Relaxed structures: Zn0.5Cd0.5Se/Cd0.3125Mg0.6875S0.0625Se0.9375 on InP(001)

Each layer is strained to the substrate's lattice, and an alloy is one quasirandom cell.

A superlattice of the two layers (Cd21Mg15SSe47Zn12), relaxed in r2SCAN:
96
Lattice="8.3226 0 0 0 8.3226 0 0 0 35.8594" pbc="T T T"
Zn 0.031 0.019 0.801
Cd 4.123 0.001 0.849
Cd 0.038 4.161 0.797
Cd 4.121 4.155 0.825
Se 6.367 0.096 2.233
Se 1.947 8.316 2.344
Se 6.249 4.071 2.362
Se 2.071 4.172 2.474
Zn 2.043 2.047 3.731
Zn 6.285 2.046 3.721
Zn 2.039 6.28 3.757
Cd 6.295 6.286 3.778
Se 4.163 1.958 5.004
Se 0.003 2.078 5.133
Se 4.043 6.351 5.151
Se 0.131 6.239 5.284
Zn 0.037 0.042 6.537
Zn 4.124 0.04 6.528
Zn 0.037 4.113 6.547
Cd 4.116 4.107 6.543
Se 6.242 0.005 7.8
Se 2.08 0.125 7.929
Se 6.358 4.161 7.934
Se 1.955 4.046 8.066
Zn 2.045 2.039 9.464
Cd 6.302 2.034 9.48
Cd 2.034 6.293 9.458
Cd 6.3 6.294 9.47
Se 4.052 2.078 10.85
Se 0.133 1.942 11.009
Se 4.165 6.237 10.992
Se 0.008 6.363 11.15
Cd 4.114 0.045 12.519
Cd 0.044 4.107 12.519
Cd 4.108 4.106 12.521
Zn 0.043 0.037 12.566
Se 6.333 0.14 13.943
Se 1.99 0.007 14.082
Se 6.236 4.032 14.056
Se 2.077 4.155 14.191
Cd 6.239 6.28 15.422
Zn 2.076 2.053 15.481
Zn 6.248 2.052 15.479
Zn 2.069 6.27 15.462
Se 0.002 2.019 16.827
Se 4.158 2.052 16.836
Se 0.096 6.306 16.896
Se 4.051 6.259 16.906
Mg 4.124 4.142 18.334
Mg 0.034 0.018 18.41
Mg 4.12 0.011 18.389
Cd 0.029 4.141 18.383
Se 6.238 0 19.812
Se 2.148 4.199 19.948
Se 6.172 4.163 19.853
Se 2.078 8.275 19.929
Cd 6.248 2.068 21.443
Cd 2.07 2.074 21.493
Mg 2.069 6.238 21.478
Cd 6.249 6.257 21.453
Se 0.039 6.225 23.037
Se 4.116 6.288 22.999
Se 4.18 2.037 23.062
Se 8.299 2.096 23.094
Mg 4.167 8.306 24.542
Mg 8.32 8.308 24.523
Cd 4.207 4.181 24.584
Mg 8.25 4.176 24.575
Se 2.084 0 26.007
Se 6.242 8.317 26.014
Se 2.015 4.163 26.059
S 6.297 4.166 26.062
Mg 6.236 2.133 27.448
Mg 6.235 6.189 27.446
Mg 2.092 2.069 27.507
Mg 2.091 6.255 27.504
Se 8.312 2.031 28.94
Se 8.307 6.299 28.923
Se 4.177 2.097 28.987
Se 4.179 6.223 28.971
Cd 0.014 4.173 30.476
Mg 4.157 4.168 30.497
Mg 4.168 8.314 30.45
Mg 8.321 8.318 30.469
Se 2.084 8.243 31.935
Se 6.243 8.313 31.93
Se 2.126 4.232 32.048
Se 6.206 4.174 32.021
Cd 2.065 2.038 33.502
Cd 6.273 2.049 33.567
Mg 2.06 6.281 33.575
Cd 6.271 6.279 33.61
Se 4.144 2.072 35.099
Se 4.1 6.248 35.094
Se 0.034 1.972 35.18
Se 0.066 6.364 35.185
